Relaxed structures from a DFT study of one Al atom on free-standing monolayer 1T-ZrS2 with two S vacancies, one in each face and as close as they can be

They can include metastable forms and reference structures, such as a clean host or a free molecule. Learned potentials proposed many of the starting structures, and made any amorphous part.

A slab (AlS30Zr16, net moment 1 μB), relaxed in r2SCAN+rVV10:
47
Lattice="14.7135 0 0 -7.3568 12.7423 0 0 0 17" pbc="T T F"
S 4.735 2.735 6.928
S 11.891 2.672 6.924
S -0.896 5.836 6.917
S 2.831 5.84 6.945
S 8.259 8.963 6.924
S -2.752 9.05 6.917
S 0.963 9.052 6.911
S -0.885 12.276 6.945
S 0.935 2.584 6.964
S 8.308 2.677 7.038
S 10.119 5.843 6.954
S 6.472 5.858 7.038
S 4.663 9.1 7.014
S 2.855 12.232 7.014
S -4.654 12.262 6.965
Zr 2.997 1.732 8.236
Zr -1.005 1.846 8.294
Zr -0.903 7.975 8.328
Zr -6.262 10.95 8.295
Zr -2.766 4.85 8.399
Zr 0.954 4.834 8.375
Zr -4.54 7.923 8.4
Zr 2.745 7.944 8.37
Zr 0.894 11.149 8.37
Zr -2.694 11.154 8.375
Zr 6.54 1.598 8.51
Zr 10.091 1.611 8.479
Zr 8.314 4.801 8.543
Zr 4.653 4.867 8.51
Zr 6.44 7.935 8.48
Zr 4.412 11.043 8.567
S 4.546 0.562 9.82
S 2.759 3.658 9.82
S 0.909 6.907 9.82
S -0.922 10.078 9.82
S 8.3 0.492 9.932
S -0.868 3.699 9.865
S 6.462 3.732 9.949
S 10.176 3.732 9.914
S -2.704 6.934 9.856
S 4.575 6.944 9.933
S 8.319 6.948 9.914
S -4.588 10.142 9.866
S 12.05 0.529 9.955
S 2.709 10.06 9.961
S 6.482 10.172 9.956
Al 6.881 12.469 10.089

A slab (AlS30Zr16, net moment 1 μB), relaxed in r2SCAN+rVV10:
47
Lattice="14.7135 0 0 -7.3568 12.7423 0 0 0 17" pbc="T T F"
S 0.748 2.621 6.736
S 4.853 2.805 6.691
S -4.718 12.085 6.738
S -0.995 5.821 6.872
S 2.789 5.852 6.882
S -2.815 8.974 6.872
S 0.922 9.03 6.919
S -0.898 12.236 6.882
S 11.951 2.607 7.026
S 8.364 2.68 7.022
S 10.1 5.833 7.004
S 6.502 5.907 7.021
S 8.231 9.05 7.025
S 4.616 9.113 7.089
S 2.841 12.188 7.09
Zr 2.885 1.67 7.606
Zr 0.894 4.827 8.234
Zr -2.732 11.107 8.233
Zr -0.929 7.961 8.324
Zr 6.473 1.638 8.361
Zr -0.938 1.766 8.428
Zr 4.653 4.791 8.36
Zr 11.928 4.821 8.443
Zr 2.711 7.893 8.368
Zr 10.138 7.922 8.442
Zr -6.298 11.05 8.43
Zr 0.832 11.147 8.368
Zr 10.099 1.598 8.541
Zr 6.43 7.951 8.539
Zr 8.298 4.793 8.551
Zr 4.349 11.008 8.715
S 4.348 0.614 9.591
S 2.705 3.465 9.592
S 12.116 0.522 9.847
S 0.886 6.833 9.788
S -0.999 10.097 9.787
S 6.507 10.233 9.848
S 8.205 0.522 9.872
S -0.8 3.714 9.86
S 6.39 3.692 9.867
S 4.553 6.849 9.871
S -2.721 6.926 9.869
S -4.542 10.194 9.86
S 10.16 3.728 9.969
S 8.307 6.939 9.968
S 2.599 9.998 9.993
Al 2.109 1.222 10.31

A slab (AlS30Zr16, net moment 1 μB), relaxed in r2SCAN+rVV10:
47
Lattice="14.7135 0 0 -7.3568 12.7423 0 0 0 17" pbc="T T F"
S 0.883 2.65 6.635
S -0.97 5.863 6.732
S 2.836 5.882 6.739
S 4.69 2.744 6.782
S 11.934 2.676 6.824
S -2.822 9.023 6.838
S 0.916 9.043 6.806
S -0.947 12.242 6.802
S 8.298 2.662 6.904
S 10.102 5.825 6.867
S 6.47 5.866 6.914
S 8.257 9.002 6.906
S -4.746 12.194 6.856
S 2.83 12.166 6.923
S 4.632 9.097 6.956
Zr 2.816 1.688 7.987
Zr 0.934 4.808 8.098
Zr -0.901 1.79 8.185
Zr -0.919 7.937 8.198
Zr 2.699 7.882 8.232
Zr 6.453 1.616 8.348
Zr 10.132 1.593 8.323
Zr -2.72 4.776 8.294
Zr 4.588 4.786 8.323
Zr 10.18 7.849 8.338
Zr 8.409 10.915 8.35
Zr -2.743 11.16 8.257
Zr 0.823 11.157 8.251
Zr 8.295 4.762 8.414
Zr 6.403 7.89 8.408
Zr 4.345 10.998 8.556
S 12.149 0.529 9.618
S 4.46 0.591 9.634
S 8.271 0.524 9.743
S -2.694 6.908 9.75
S 0.891 6.861 9.665
S -0.956 10.083 9.697
S 6.472 10.202 9.738
S -0.782 3.74 9.804
S 2.693 3.703 9.75
S 6.408 3.705 9.802
S 10.179 3.692 9.793
S 4.533 6.912 9.778
S 8.295 6.904 9.825
S -4.574 10.11 9.814
S 2.607 10.02 9.862
Al 1.011 2.215 10.365

A slab (AlS30Zr16, net moment 1 μB), relaxed in r2SCAN+rVV10:
47
Lattice="14.7135 0 0 -7.3568 12.7423 0 0 0 17" pbc="T T F"
S 4.713 2.723 6.919
S 11.855 2.657 6.922
S -0.939 5.809 6.915
S 8.226 8.943 6.923
S -2.797 9.028 6.916
S 0.931 9.035 6.903
S 0.895 2.55 6.952
S 8.276 2.662 7.036
S 2.797 5.827 6.956
S 6.441 5.84 7.036
S 10.08 5.822 6.985
S 4.633 9.059 6.973
S -4.702 12.246 6.95
S 2.801 12.229 6.973
S -0.914 12.255 6.956
Zr 2.976 1.72 8.215
Zr 13.674 1.772 8.271
Zr -0.922 7.965 8.321
Zr 8.371 10.961 8.272
Zr 0.92 4.819 8.353
Zr 11.923 4.827 8.423
Zr 10.14 7.915 8.423
Zr 2.736 7.963 8.373
Zr -2.726 11.134 8.353
Zr 0.905 11.134 8.373
Zr 6.523 1.583 8.5
Zr 10.088 1.593 8.48
Zr 8.282 4.784 8.549
Zr 4.631 4.862 8.5
Zr 6.422 7.944 8.48
Zr 4.466 11.077 8.454
S 4.511 0.543 9.802
S 2.723 3.639 9.801
S -0.897 3.656 9.833
S 0.89 6.889 9.807
S -4.641 10.141 9.833
S -0.947 10.072 9.807
S 8.277 0.475 9.924
S 6.43 3.715 9.942
S 10.155 3.717 9.922
S -2.724 6.924 9.86
S 4.548 6.935 9.924
S 8.294 6.94 9.922
S 2.743 10.081 9.902
S 11.989 0.51 9.982
S 6.434 10.134 9.981
Al 6.805 12.427 10.097

A slab (AlS30Zr16, net moment 1 μB), relaxed in r2SCAN+rVV10:
47
Lattice="14.7135 0 0 -7.3568 12.7423 0 0 0 17" pbc="T T F"
Zr -4.987 10.275 6.714
S -4.256 12.599 6.677
S 8.02 8.581 6.934
S -2.88 9.045 7.076
S -0.744 12.363 7.1
S 4.783 2.839 7.174
S 10.052 5.722 7.243
S -1.002 5.803 7.23
S 0.89 9.067 7.212
S 0.823 2.586 7.256
S 11.938 2.601 7.318
S 2.749 5.838 7.274
S 8.327 2.687 7.365
S 6.391 5.769 7.381
S 4.521 9.116 7.379
S 2.842 12.189 7.401
Zr 2.991 1.741 8.31
Zr -2.656 11.35 8.399
Zr 0.88 4.837 8.646
Zr 9.971 7.862 8.605
Zr -1.057 8.041 8.565
Zr 2.635 7.922 8.687
Zr 6.395 7.931 8.731
Zr 0.816 11.179 8.694
Zr 6.524 1.605 8.779
Zr 10.111 1.568 8.828
Zr -0.992 1.802 8.769
Zr 11.868 4.866 8.76
Zr 4.595 4.841 8.877
Zr 8.244 4.752 8.885
Zr 4.316 10.979 9.044
Al 7.86 11.718 9.1
S -4.934 10.427 9.297
S 4.456 0.574 9.989
S 2.683 3.604 10.045
S -1.04 10.129 10.013
S 0.786 6.915 10.096
S -2.809 6.96 10.092
S 6.489 10.178 10.087
S 12.101 0.484 10.174
S -0.914 3.731 10.206
S 4.519 6.95 10.227
S 8.246 6.959 10.23
S 8.252 0.51 10.259
S 6.411 3.711 10.28
S 10.137 3.717 10.258
S 2.556 10.007 10.323

A slab (AlS30Zr16, net moment 1 μB), relaxed in r2SCAN+rVV10:
47
Lattice="14.7135 0 0 -7.3568 12.7423 0 0 0 17" pbc="T T F"
S 8.411 8.674 6.698
S -4.447 12.295 6.781
S 4.811 2.787 6.94
S -2.694 8.961 6.956
S 10.094 5.72 7.059
S -0.962 5.778 7.069
S 6.473 5.821 7.06
S 2.766 5.859 7.054
S 0.921 9.076 7.118
Al 5.994 11.159 7.09
S -0.821 12.263 7.085
S 0.785 2.358 7.227
S 11.776 2.625 7.161
S 8.322 2.655 7.235
S 4.533 9.312 7.229
S 2.813 12.213 7.466
Zr -6.052 10.776 7.841
Zr 3.067 1.724 8.148
Zr 6.496 7.977 8.351
Zr -2.699 11.106 8.377
Zr 0.95 4.797 8.455
Zr -4.524 7.873 8.459
Zr -0.935 7.932 8.46
Zr 6.501 1.618 8.648
Zr 13.49 1.815 8.574
Zr 8.266 4.819 8.649
Zr 4.647 4.886 8.578
Zr 11.88 4.852 8.605
Zr 2.696 7.966 8.572
Zr 0.801 11.117 8.655
Zr 9.962 1.636 8.837
Zr 4.229 11.149 9.247
S 6.687 10.432 9.446
S 4.448 0.526 9.825
S 2.783 3.602 9.819
S -4.654 10.112 9.767
S 0.892 6.805 9.95
S 4.693 7.03 9.919
S 8.256 7.034 9.937
S -0.904 3.717 10.019
S -2.721 6.943 10
S -1.058 10.045 9.977
S 6.403 3.761 10.075
S 8.16 0.502 10.203
S 12.035 0.634 10.242
S 10.1 3.814 10.152
S 2.44 9.882 10.302

A slab (S30Zr16), relaxed in r2SCAN+rVV10:
46
Lattice="14.7135 0 0 -7.3568 12.7423 0 0 0 17" pbc="T T F"
S 4.772 2.757 6.924
S 11.931 2.672 7.008
S -0.907 5.837 7.013
S 2.81 5.837 7.002
S 10.103 5.836 7.019
S -2.757 9.042 7.013
S 0.938 9.039 7.001
S 8.277 8.999 7.007
S -0.899 12.261 7.001
S 0.897 2.535 7.116
S 8.338 2.686 7.097
S 6.492 5.881 7.097
S 4.612 9.112 7.149
S 2.838 12.184 7.149
S -4.715 12.256 7.116
Zr 3.047 1.761 8.237
Zr 2.718 7.898 8.448
Zr -0.922 7.965 8.418
Zr 0.841 11.151 8.448
Zr -1.068 1.893 8.502
Zr 0.95 4.81 8.451
Zr -2.79 4.879 8.501
Zr -4.529 7.89 8.5
Zr -6.253 10.874 8.501
Zr -2.718 11.164 8.45
Zr 6.556 1.62 8.551
Zr 10.113 1.606 8.551
Zr 8.317 4.804 8.581
Zr 4.679 4.872 8.551
Zr 6.445 7.959 8.551
Zr 4.351 11.01 8.769
S 12.109 0.515 9.89
S 4.56 0.585 9.853
S 2.784 3.66 9.853
S 0.904 6.89 9.903
S -0.941 10.085 9.903
S 6.498 10.232 9.889
S 8.294 0.508 10
S 6.459 3.731 9.998
S 10.153 3.728 9.988
S -0.883 3.771 9.993
S -2.707 6.935 9.982
S 4.585 6.932 10
S 8.303 6.932 9.988
S -4.535 10.096 9.993
S 2.623 10.012 10.076
